Relaxed structures from a DFT study of these cases, among others:
- the reaction Zr(C2H5)2* + F* + C2H6(g) → Zr(C2H5)3* + HF(g) at the added Zr atom (originally bonded to 6 F) on β-ZrF4(100) with one added ZrF4 unit
- the reaction Zr(C2H5)3* + F* → ZrF(C2H5)3(g) at the added Zr atom (originally bonded to 6 F) on β-ZrF4(100) with one added ZrF4 unit
- the reaction Zr* + 4 F* → ZrF4(g) at the added Zr atom (originally bonded to 6 F) on β-ZrF4(100) with one added ZrF4 unit
- the reaction Zr* + 4 F* + 3 C2H6(g) → ZrF(C2H5)3(g) + 3 HF(g) at the added Zr atom (originally bonded to 6 F) on β-ZrF4(100) with one added ZrF4 unit
- the etch reaction ZrF4(s) + 3 C2H6(g) → ZrF(C2H5)3(g) + 3 HF(g) of bulk ZrF4 (C2/c)
- the reaction Zr(C2H5)2* + F* + Zn(C2H5)2(g) → Zr(C2H5)3* + ZnF(C2H5)(g) at the added Zr atom (originally bonded to 6 F) on β-ZrF4(100) with one added ZrF4 unit
- the reaction Zr* + 4 F* + 3 Zn(C2H5)2(g) → ZrF(C2H5)3(g) + 3 ZnF(C2H5)(g) at the added Zr atom (originally bonded to 6 F) on β-ZrF4(100) with one added ZrF4 unit
- the added Zr atom (originally bonded to 6 F) carrying 2 C2H5 (the surface has 2 F fewer) on β-ZrF4(100) with one added ZrF4 unit

They can include metastable forms and reference structures, such as a clean host or a free molecule. Learned potentials proposed many of the starting structures, and made any amorphous part.

A slab (6 C, 129 F, 15 H and 33 Zr atoms), relaxed in r2SCAN+rVV10 with the first 54 atoms held:
183
Lattice="12.5928 0 0 3.1541 12.1914 0 0 0 35" pbc="T T F"
F 8.293 0.229 6.013
F 3.203 1.425 6
F 3.574 6.325 6.014
F 11.076 7.521 6
F 10.513 4.226 6.604
F 6.764 6.041 6.618
F 5.794 10.322 6.604
F 14.638 12.137 6.617
F 1.495 4.386 6.896
F 9.369 10.482 6.896
F 5.878 0.895 7.079
F 13.751 6.991 7.079
F 4.005 3.724 7.285
F 11.879 9.819 7.285
Zr 4.113 1.719 7.613
Zr 2.83 5.574 7.57
Zr 11.987 7.815 7.613
Zr 10.704 11.67 7.57
F 10.845 2.102 8.087
F 6.126 8.197 8.088
F 8.74 5.354 8.188
F 4.021 11.45 8.188
F 11.486 5.972 8.32
F 6.767 12.068 8.32
F 4.787 5.819 8.4
F 12.66 11.915 8.4
Zr 11.532 0.152 8.48
Zr 10.416 4.125 8.471
Zr 6.812 6.248 8.48
Zr 5.697 10.221 8.471
F 7.436 0.999 9.049
F 2.662 2.151 9
F 2.717 7.094 9.049
F 10.536 8.247 9.001
F 0.376 1.393 9.327
F 5.309 2.244 9.284
F 8.855 3.015 9.265
F 12.305 3.808 9.312
F 6.688 4.335 9.289
F 8.249 7.488 9.327
F 13.182 8.34 9.285
F 4.135 9.111 9.265
F 7.586 9.904 9.312
F 14.561 10.431 9.289
F 2.225 4.56 9.396
F 10.1 10.656 9.396
F 10.72 0.757 10.428
Zr 7.088 2.545 10.386
Zr 1.327 2.974 10.4
F 10.132 5.055 10.414
F 6.001 6.853 10.428
Zr 2.369 8.641 10.386
Zr 9.201 9.069 10.4
F 5.413 11.15 10.414
F 6.209 0.961 11.449
F 1.833 1.185 11.449
F 14.077 7.05 11.435
F 9.707 7.294 11.445
F 8.641 1.636 11.48
F 3.09 3.339 11.489
F 5.619 3.488 11.547
F 8.031 4.045 11.465
F 13.386 4.644 11.533
F 3.917 7.739 11.508
F 10.968 9.441 11.498
F 3.309 10.145 11.479
F 8.681 10.743 11.543
F 12.288 2.453 11.566
F 7.556 8.56 11.554
F 13.494 9.57 11.551
Zr 9.381 5.391 12.34
F 7.492 6.187 12.343
Zr 4.666 11.485 12.35
F 12.215 0.091 12.378
Zr 10.605 1.466 12.367
F 10.298 3.488 12.373
Zr 5.89 7.56 12.366
F 5.569 9.583 12.387
F 5.085 5.7 12.775
F 11.39 5.689 12.764
F 6.671 11.778 12.78
F 12.973 11.778 12.754
F 2.685 5.171 13.124
Zr 13.399 5.983 13.148
F 10.576 11.29 13.133
F 4.603 1.788 13.155
Zr 4.303 3.814 13.169
F 12.485 7.887 13.169
Zr 12.173 9.916 13.172
Zr 8.688 12.09 13.166
F 2.206 7.357 13.942
F 1.507 0.648 13.965
F 6.887 1.266 13.995
F 9.284 1.792 13.958
F 2.651 2.827 14.027
F 13.078 4.042 14.026
F 8.642 4.341 14.016
F 9.383 6.759 13.951
F 4.613 7.919 14.033
F 7.103 7.951 14.045
F 10.538 8.957 14.047
F 14.111 9.744 14.049
F 8.374 10.163 14.029
F 11.8 1.872 14.076
F 6.233 3.66 14.052
F 3.949 10.413 14.082
F 4.852 0.205 15.121
Zr 0.976 2.314 15.128
Zr 7.829 2.749 15.137
F 4.145 4.56 15.096
F 12.756 6.266 15.088
Zr 8.846 8.41 15.129
Zr 3.076 8.804 15.114
F 12.052 10.707 15.119
F 9.622 3.123 16.101
F 0.201 0.665 16.185
F 8.202 0.933 16.188
F 2.616 1.442 16.233
F 6.051 2.269 16.231
F 1.886 3.882 16.246
F 8.123 6.805 16.244
F 3.5 7.007 16.19
F 10.498 7.578 16.2
F 13.93 8.275 16.195
F 7.374 9.174 16.333
F 9.73 10.001 16.27
F 4.726 9.198 16.407
F 15.152 10.361 16.437
F 12.176 3.037 16.485
F 7.447 4.28 16.472
Zr 4.514 1.167 17.047
Zr 12.355 7.185 17.037
Zr 11.196 11.225 17.05
Zr 3.357 5.123 17.054
F 11.416 5.356 17.131
F 5.402 5.502 17.121
F 6.809 11.465 17.23
F 11.984 9.291 17.329
F 13.22 11.838 17.278
F 6.219 0.003 17.435
F 4.052 3.183 17.411
F 14.072 6.038 17.42
Zr 7.314 5.806 17.942
Zr 6.043 9.691 17.947
Zr 15.166 11.838 17.867
Zr 10.705 3.475 17.953
F 6.204 7.615 18.043
F 4.51 11.266 18.068
F 9.175 4.882 18.203
F 11.804 1.533 18.48
F 9.342 2.286 18.585
F 4.307 1.117 18.923
F 3.479 5.316 18.918
F 12.168 7.202 18.904
F 11.226 11.196 18.934
F 7.809 9.679 18.958
F 8.422 7.133 19.065
F 6.689 4.807 19.408
F 14.761 10.889 19.44
F 11.6 4.028 19.52
F 5.211 9.401 19.622
H 11.457 9.037 20.6
Zr 8.669 8.588 20.691
H 8.003 11.808 20.703
H 5.88 6.945 20.842
H 9.421 10.809 20.92
H 11.019 7.488 21.294
C 10.783 8.564 21.323
C 8.493 11.167 21.435
H 8.244 6.037 21.534
H 6.523 10.241 21.789
C 6.268 6.894 21.865
C 7.794 6.967 21.917
C 7.583 10.039 21.924
H 8.891 11.79 22.238
H 5.877 5.965 22.291
H 5.819 7.727 22.407
C 11.015 9.117 22.733
H 10.89 10.201 22.765
H 8.146 7.079 22.95
H 7.768 9.786 22.972
H 12.025 8.902 23.094
H 10.324 8.689 23.465

A slab (6 C, 129 F, 15 H and 33 Zr atoms), relaxed in r2SCAN+rVV10 with the first 54 atoms held:
183
Lattice="12.5928 0 0 3.1541 12.1914 0 0 0 35" pbc="T T F"
F 8.293 0.229 6.013
F 3.203 1.425 6
F 3.574 6.325 6.014
F 11.076 7.521 6
F 10.513 4.226 6.604
F 6.764 6.041 6.618
F 5.794 10.322 6.604
F 14.638 12.137 6.617
F 1.495 4.386 6.896
F 9.369 10.482 6.896
F 5.878 0.895 7.079
F 13.751 6.991 7.079
F 4.005 3.724 7.285
F 11.879 9.819 7.285
Zr 4.113 1.719 7.613
Zr 2.83 5.574 7.57
Zr 11.987 7.815 7.613
Zr 10.704 11.67 7.57
F 10.845 2.102 8.087
F 6.126 8.197 8.088
F 8.74 5.354 8.188
F 4.021 11.45 8.188
F 11.486 5.972 8.32
F 6.767 12.068 8.32
F 4.787 5.819 8.4
F 12.66 11.915 8.4
Zr 11.532 0.152 8.48
Zr 10.416 4.125 8.471
Zr 6.812 6.248 8.48
Zr 5.697 10.221 8.471
F 7.436 0.999 9.049
F 2.662 2.151 9
F 2.717 7.094 9.049
F 10.536 8.247 9.001
F 0.376 1.393 9.327
F 5.309 2.244 9.284
F 8.855 3.015 9.265
F 12.305 3.808 9.312
F 6.688 4.335 9.289
F 8.249 7.488 9.327
F 13.182 8.34 9.285
F 4.135 9.111 9.265
F 7.586 9.904 9.312
F 14.561 10.431 9.289
F 2.225 4.56 9.396
F 10.1 10.656 9.396
F 10.72 0.757 10.428
Zr 7.088 2.545 10.386
Zr 1.327 2.974 10.4
F 10.132 5.055 10.414
F 6.001 6.853 10.428
Zr 2.369 8.641 10.386
Zr 9.201 9.069 10.4
F 5.413 11.15 10.414
F 6.209 0.961 11.448
F 1.832 1.185 11.449
F 14.078 7.051 11.438
F 9.707 7.294 11.444
F 8.641 1.636 11.48
F 3.089 3.339 11.491
F 5.619 3.489 11.548
F 8.031 4.045 11.465
F 13.387 4.644 11.534
F 3.917 7.74 11.509
F 10.969 9.441 11.496
F 3.308 10.144 11.479
F 8.681 10.742 11.543
F 12.288 2.453 11.566
F 7.556 8.56 11.553
F 13.495 9.57 11.551
Zr 9.382 5.39 12.34
F 7.492 6.188 12.343
F 12.215 0.091 12.379
Zr 10.605 1.467 12.366
F 10.298 3.488 12.373
Zr 5.889 7.56 12.366
F 5.569 9.582 12.387
Zr 4.666 11.485 12.35
F 5.084 5.701 12.776
F 11.39 5.689 12.765
F 6.671 11.779 12.779
F 12.974 11.778 12.755
F 2.685 5.171 13.125
Zr 13.399 5.982 13.15
F 10.576 11.29 13.133
F 4.602 1.789 13.151
Zr 4.303 3.814 13.17
F 12.487 7.886 13.172
Zr 12.174 9.916 13.171
Zr 8.687 12.091 13.165
F 9.383 6.759 13.948
F 2.207 7.354 13.948
F 1.508 0.648 13.966
F 6.885 1.267 13.994
F 9.283 1.792 13.957
F 2.653 2.826 14.032
F 13.078 4.041 14.027
F 8.642 4.342 14.017
F 4.613 7.918 14.036
F 7.102 7.952 14.042
F 10.536 8.956 14.04
F 14.114 9.741 14.048
F 8.373 10.165 14.028
F 11.8 1.872 14.076
F 6.232 3.661 14.052
F 3.951 10.412 14.085
F 4.846 0.21 15.116
Zr 0.975 2.312 15.13
Zr 7.829 2.749 15.135
F 4.145 4.561 15.099
F 12.755 6.265 15.091
Zr 8.846 8.41 15.125
Zr 3.077 8.804 15.118
F 12.056 10.7 15.118
F 9.62 3.122 16.102
F 0.197 0.663 16.183
F 8.204 0.933 16.184
F 2.61 1.444 16.24
F 6.05 2.271 16.231
F 1.883 3.887 16.247
F 8.121 6.801 16.233
F 3.496 7.007 16.197
F 10.499 7.577 16.194
F 13.925 8.273 16.198
F 7.376 9.172 16.331
F 9.732 9.996 16.269
F 4.728 9.197 16.416
F 15.151 10.357 16.44
F 12.176 3.033 16.487
F 7.445 4.28 16.471
Zr 4.513 1.168 17.047
Zr 12.349 7.181 17.039
Zr 11.196 11.225 17.045
Zr 3.355 5.123 17.057
F 11.411 5.351 17.126
F 5.4 5.5 17.128
F 6.811 11.463 17.225
F 11.983 9.289 17.34
F 13.221 11.835 17.28
F 6.215 0.001 17.419
F 4.049 3.184 17.414
F 14.066 6.042 17.434
Zr 7.317 5.809 17.936
Zr 15.169 11.835 17.869
Zr 10.704 3.469 17.953
F 6.205 7.616 18.043
Zr 6.055 9.692 17.951
F 4.512 11.265 18.069
F 9.17 4.869 18.207
F 11.809 1.531 18.484
F 9.346 2.273 18.582
F 4.312 1.111 18.921
F 3.475 5.317 18.922
F 12.118 7.191 18.905
F 11.209 11.216 18.926
F 8.447 7.142 19.024
F 7.83 9.67 18.953
F 6.696 4.843 19.426
F 14.758 10.88 19.438
F 11.597 4.029 19.52
F 5.226 9.411 19.628
H 12.44 9.247 20.274
H 8.738 11.643 20.426
H 5.873 7.037 20.744
Zr 8.727 8.584 20.675
H 10.97 7.467 21.329
C 12.03 9.366 21.275
C 10.761 8.547 21.441
H 11.84 10.431 21.419
H 6.739 10.42 21.523
C 8.686 11.423 21.497
H 8.153 6.065 21.556
C 6.219 7.047 21.782
C 7.776 10.224 21.811
H 9.712 11.266 21.843
C 7.743 7.029 21.893
H 5.182 0.153 21.973
H 12.808 9.071 21.985
H 5.802 7.946 22.24
H 5.756 6.181 22.264
H 10.372 8.647 22.481
H 8.062 7.155 22.934
H 7.779 10.005 22.885

A slab (6 C, 129 F, 15 H and 33 Zr atoms), relaxed in r2SCAN+rVV10 with the first 54 atoms held:
183
Lattice="12.5928 0 0 3.1541 12.1914 0 0 0 35" pbc="T T F"
F 8.293 0.229 6.013
F 3.203 1.425 6
F 3.574 6.325 6.014
F 11.076 7.521 6
F 10.513 4.226 6.604
F 6.764 6.041 6.618
F 5.794 10.322 6.604
F 14.638 12.137 6.617
F 1.495 4.386 6.896
F 9.369 10.482 6.896
F 5.878 0.895 7.079
F 13.751 6.991 7.079
F 4.005 3.724 7.285
F 11.879 9.819 7.285
Zr 4.113 1.719 7.613
Zr 2.83 5.574 7.57
Zr 11.987 7.815 7.613
Zr 10.704 11.67 7.57
F 10.845 2.102 8.087
F 6.126 8.197 8.088
F 8.74 5.354 8.188
F 4.021 11.45 8.188
F 11.486 5.972 8.32
F 6.767 12.068 8.32
F 4.787 5.819 8.4
F 12.66 11.915 8.4
Zr 11.532 0.152 8.48
Zr 10.416 4.125 8.471
Zr 6.812 6.248 8.48
Zr 5.697 10.221 8.471
F 7.436 0.999 9.049
F 2.662 2.151 9
F 2.717 7.094 9.049
F 10.536 8.247 9.001
F 0.376 1.393 9.327
F 5.309 2.244 9.284
F 8.855 3.015 9.265
F 12.305 3.808 9.312
F 6.688 4.335 9.289
F 8.249 7.488 9.327
F 13.182 8.34 9.285
F 4.135 9.111 9.265
F 7.586 9.904 9.312
F 14.561 10.431 9.289
F 2.225 4.56 9.396
F 10.1 10.656 9.396
F 10.72 0.757 10.428
Zr 7.088 2.545 10.386
Zr 1.327 2.974 10.4
F 10.132 5.055 10.414
F 6.001 6.853 10.428
Zr 2.369 8.641 10.386
Zr 9.201 9.069 10.4
F 5.413 11.15 10.414
F 14.068 7.052 11.435
F 6.191 0.969 11.451
F 1.842 1.19 11.452
F 8.639 1.631 11.48
F 3.107 3.347 11.462
F 8.036 4.041 11.461
F 13.388 4.636 11.543
F 9.71 7.298 11.454
F 3.917 7.736 11.508
F 10.976 9.447 11.482
F 3.313 10.142 11.475
F 8.682 10.746 11.538
F 12.294 2.449 11.577
F 5.624 3.482 11.556
F 7.56 8.558 11.559
F 13.497 9.571 11.552
Zr 9.383 5.39 12.337
F 7.495 6.183 12.33
Zr 4.667 11.486 12.348
F 12.217 0.089 12.364
Zr 10.606 1.465 12.368
F 10.307 3.487 12.372
Zr 5.892 7.557 12.368
F 5.576 9.582 12.387
F 5.087 5.698 12.785
F 11.387 5.698 12.768
F 6.671 11.783 12.789
F 12.978 11.778 12.756
F 2.684 5.187 13.115
F 10.579 11.303 13.124
F 4.584 1.789 13.197
Zr 4.289 3.811 13.158
Zr 13.396 5.986 13.155
F 12.481 7.888 13.179
Zr 12.172 9.918 13.162
Zr 8.688 12.091 13.168
F 2.573 2.846 13.937
F 2.208 7.373 13.928
F 1.49 0.632 13.976
F 6.885 1.289 13.974
F 9.287 1.793 13.956
F 13.034 4.054 14.046
F 8.641 4.332 13.997
F 9.372 6.739 13.973
F 4.62 7.919 14.031
F 10.513 8.958 13.995
F 8.373 10.158 14.004
F 11.8 1.828 14.106
F 6.217 3.672 14.062
F 7.114 7.918 14.052
F 14.099 9.746 14.055
F 3.938 10.409 14.059
F 4.918 0.182 15.144
Zr 0.974 2.316 15.127
Zr 7.823 2.757 15.125
F 4.093 4.5 15.094
F 12.805 6.279 15.106
Zr 8.862 8.417 15.118
Zr 3.078 8.809 15.105
F 12.032 10.689 15.11
F 2.721 1.505 16.114
F 9.613 3.115 16.101
F 10.572 7.603 16.136
F 8.178 0.93 16.172
F 3.496 6.99 16.168
F 13.956 8.293 16.232
F 7.323 9.256 16.225
F 0.372 0.671 16.315
F 6.065 2.296 16.264
F 1.859 3.874 16.262
F 9.73 9.989 16.27
F 7.486 4.332 16.411
F 8.194 6.907 16.374
F 4.714 9.231 16.37
F 15.164 10.4 16.402
F 12.145 3.013 16.485
Zr 3.346 5.115 17.049
F 5.392 5.444 17.033
Zr 11.206 11.234 17.045
Zr 4.528 1.175 17.054
F 11.424 5.376 17.132
Zr 12.371 7.204 17.057
F 6.689 11.513 17.198
F 13.257 11.866 17.179
F 11.993 9.317 17.352
F 4.035 3.185 17.463
F 14.074 6.038 17.45
F 9.36 12.172 17.458
F 6.087 7.606 17.827
Zr 10.678 3.512 17.948
Zr 7.241 5.786 17.944
Zr 6.109 9.667 17.881
Zr 15.156 11.815 17.882
F 9.166 4.987 18.206
F 4.449 11.014 18.263
F 11.724 1.505 18.478
F 9.282 2.387 18.607
F 7.93 9.648 18.745
F 4.256 1.087 18.918
F 3.542 5.407 18.897
F 12.158 7.241 18.922
F 11.368 11.34 18.909
F 6.598 4.607 19.263
F 7.931 7.061 19.351
F 14.628 10.891 19.433
F 11.636 4.016 19.492
F 5.758 9.231 19.772
H 8.933 11.819 20.164
H 9.993 6.094 20.498
H 10.398 9.791 20.649
Zr 7.866 8.699 20.899
C 9.213 11.543 21.181
C 9.546 10.055 21.288
C 10.056 6.461 21.524
H 10.827 7.235 21.537
H 10.063 12.177 21.454
H 8.383 11.824 21.835
H 7.956 6.193 22.045
C 8.712 6.992 22.023
H 10.429 5.631 22.132
H 6.151 10.331 22.128
H 9.839 9.787 22.315
H 5.543 8.722 22.432
C 6.454 9.333 22.489
H 8.8 7.364 23.053
C 6.965 9.425 23.927
H 7.885 10.012 23.995
H 7.183 8.437 24.335
H 6.237 9.897 24.594

A slab (6 C, 129 F, 15 H and 33 Zr atoms), relaxed in r2SCAN+rVV10 with the first 54 atoms held:
183
Lattice="12.5928 0 0 3.1541 12.1914 0 0 0 35" pbc="T T F"
F 8.293 0.229 6.013
F 3.203 1.425 6
F 3.574 6.325 6.014
F 11.076 7.521 6
F 10.513 4.226 6.604
F 6.764 6.041 6.618
F 5.794 10.322 6.604
F 14.638 12.137 6.617
F 1.495 4.386 6.896
F 9.369 10.482 6.896
F 5.878 0.895 7.079
F 13.751 6.991 7.079
F 4.005 3.724 7.285
F 11.879 9.819 7.285
Zr 4.113 1.719 7.613
Zr 2.83 5.574 7.57
Zr 11.987 7.815 7.613
Zr 10.704 11.67 7.57
F 10.845 2.102 8.087
F 6.126 8.197 8.088
F 8.74 5.354 8.188
F 4.021 11.45 8.188
F 11.486 5.972 8.32
F 6.767 12.068 8.32
F 4.787 5.819 8.4
F 12.66 11.915 8.4
Zr 11.532 0.152 8.48
Zr 10.416 4.125 8.471
Zr 6.812 6.248 8.48
Zr 5.697 10.221 8.471
F 7.436 0.999 9.049
F 2.662 2.151 9
F 2.717 7.094 9.049
F 10.536 8.247 9.001
F 0.376 1.393 9.327
F 5.309 2.244 9.284
F 8.855 3.015 9.265
F 12.305 3.808 9.312
F 6.688 4.335 9.289
F 8.249 7.488 9.327
F 13.182 8.34 9.285
F 4.135 9.111 9.265
F 7.586 9.904 9.312
F 14.561 10.431 9.289
F 2.225 4.56 9.396
F 10.1 10.656 9.396
F 10.72 0.757 10.428
Zr 7.088 2.545 10.386
Zr 1.327 2.974 10.4
F 10.132 5.055 10.414
F 6.001 6.853 10.428
Zr 2.369 8.641 10.386
Zr 9.201 9.069 10.4
F 5.413 11.15 10.414
F 14.066 7.049 11.429
F 6.201 0.967 11.454
F 1.841 1.189 11.45
F 8.641 1.634 11.48
F 3.098 3.348 11.474
F 5.62 3.488 11.547
F 8.034 4.043 11.462
F 13.387 4.64 11.538
F 9.708 7.296 11.455
F 3.917 7.736 11.507
F 10.975 9.443 11.484
F 3.311 10.143 11.478
F 8.68 10.743 11.543
F 12.294 2.45 11.573
F 7.559 8.557 11.558
F 13.496 9.568 11.553
Zr 9.382 5.389 12.34
F 7.494 6.183 12.334
Zr 4.668 11.488 12.347
F 12.217 0.09 12.37
Zr 10.606 1.465 12.368
F 10.305 3.487 12.369
Zr 5.892 7.558 12.367
F 5.575 9.583 12.384
F 5.086 5.699 12.784
F 11.387 5.695 12.772
F 6.671 11.781 12.787
F 12.975 11.778 12.751
F 2.685 5.18 13.129
Zr 13.398 5.986 13.149
F 10.577 11.299 13.118
F 4.594 1.788 13.174
Zr 4.298 3.81 13.16
F 12.477 7.888 13.181
Zr 12.167 9.918 13.164
Zr 8.687 12.09 13.174
F 2.208 7.383 13.906
F 1.498 0.64 13.974
F 6.885 1.272 13.995
F 9.286 1.789 13.957
F 2.607 2.832 13.973
F 13.052 4.048 14.033
F 8.646 4.331 14.002
F 9.369 6.739 13.978
F 4.621 7.925 14.026
F 10.511 8.958 14.008
F 8.372 10.165 14.025
F 11.8 1.848 14.095
F 6.23 3.66 14.051
F 7.114 7.922 14.052
F 14.098 9.756 14.051
F 3.946 10.414 14.067
F 4.883 0.202 15.141
Zr 0.976 2.32 15.128
Zr 7.83 2.752 15.133
F 4.122 4.505 15.093
F 12.805 6.27 15.1
Zr 8.856 8.41 15.13
Zr 3.073 8.811 15.095
F 12.025 10.697 15.11
F 9.624 3.118 16.101
F 3.491 6.986 16.139
F 8.188 0.935 16.185
F 2.676 1.475 16.186
F 1.88 3.876 16.248
F 10.56 7.59 16.15
F 13.955 8.289 16.208
F 7.319 9.23 16.247
F 0.292 0.676 16.255
F 6.062 2.298 16.26
F 9.72 9.98 16.286
F 7.486 4.322 16.421
F 8.181 6.891 16.381
F 4.699 9.197 16.39
F 15.154 10.393 16.403
F 12.163 3.041 16.488
Zr 3.36 5.124 17.04
F 5.405 5.483 17.019
Zr 12.382 7.205 17.047
Zr 4.531 1.184 17.066
Zr 11.195 11.227 17.051
F 11.431 5.386 17.162
F 6.766 11.494 17.244
F 13.233 11.855 17.214
F 11.995 9.309 17.331
F 14.089 6.032 17.423
F 9.368 12.18 17.442
F 4.042 3.195 17.46
F 6.12 7.601 17.938
Zr 6.073 9.68 17.888
Zr 15.149 11.83 17.866
Zr 10.686 3.508 17.953
Zr 7.249 5.773 17.96
F 9.171 4.97 18.208
F 4.467 11.132 18.158
F 11.737 1.523 18.47
F 9.292 2.372 18.601
F 7.839 9.53 18.84
F 4.32 1.106 18.937
F 3.561 5.427 18.887
F 12.283 7.263 18.917
F 11.312 11.272 18.924
F 6.581 4.556 19.232
F 7.995 6.964 19.43
F 14.689 10.892 19.431
F 11.613 4.019 19.515
F 5.522 9.363 19.724
H 10.418 6.564 20.484
H 4.899 7.133 20.801
H 9.511 10.724 20.77
Zr 7.711 8.561 20.947
H 10.991 8.062 21.203
H 7.862 11.159 21.168
C 10.5 7.111 21.426
C 8.686 10.471 21.446
H 6.002 6.133 21.749
C 5.32 6.988 21.802
H 11.189 6.539 22.056
C 9.133 7.312 22.072
H 8.636 6.345 22.247
C 6.015 8.253 22.32
H 4.486 6.673 22.437
H 5.322 9.099 22.367
C 9.075 10.678 22.909
H 9.22 7.793 23.056
H 9.287 11.728 23.137
H 9.969 10.103 23.157
H 6.419 8.093 23.328
H 8.286 10.359 23.598

A molecule (6 C, 1 F, 15 H and 1 Zr atoms), relaxed in r2SCAN+rVV10:
23
pbc="F F F"
Zr -0.333 -0.686 -0.584
F -0.945 -1.801 -2.013
C -2.156 -0.049 0.524
C -2.859 1.027 -0.314
H -1.907 0.331 1.523
H -2.82 -0.91 0.672
H -2.233 1.913 -0.456
H -3.792 1.376 0.142
H -3.119 0.657 -1.31
C 1.035 -1.896 0.688
C 2.531 -1.631 0.493
H 0.739 -1.7 1.731
H 0.809 -2.956 0.509
H 2.792 -0.59 0.7
H 3.157 -2.249 1.144
H 2.844 -1.839 -0.534
C 0.762 1.118 -1.246
C 0.839 1.699 0.173
H 1.754 0.836 -1.613
H 0.322 1.819 -1.956
H 1.767 2.239 0.377
H 0.805 0.923 0.968
H 0.008 2.372 0.385

A molecule (6 C, 1 F, 15 H and 1 Zr atoms), relaxed in r2SCAN+rVV10:
23
pbc="F F F"
Zr 0.166 -0.182 -0.587
F 0.674 -0.733 -2.345
C -0.986 -1.788 0.428
C -0.03 -2.867 0.95
H -1.538 -1.323 1.259
H -1.743 -2.224 -0.235
H 0.729 -2.453 1.62
H -0.544 -3.654 1.511
H 0.502 -3.361 0.132
C -1.099 1.644 -0.678
C -2.539 1.264 -1.043
H -0.696 2.378 -1.387
H -1.063 2.124 0.312
H -2.594 0.816 -2.039
H -3.216 2.125 -1.049
H -2.962 0.539 -0.342
C 1.967 0.272 0.635
C 2.534 1.641 0.238
H 2.729 -0.511 0.542
H 1.656 0.272 1.691
H 2.884 1.642 -0.798
H 3.384 1.943 0.858
H 1.787 2.435 0.325
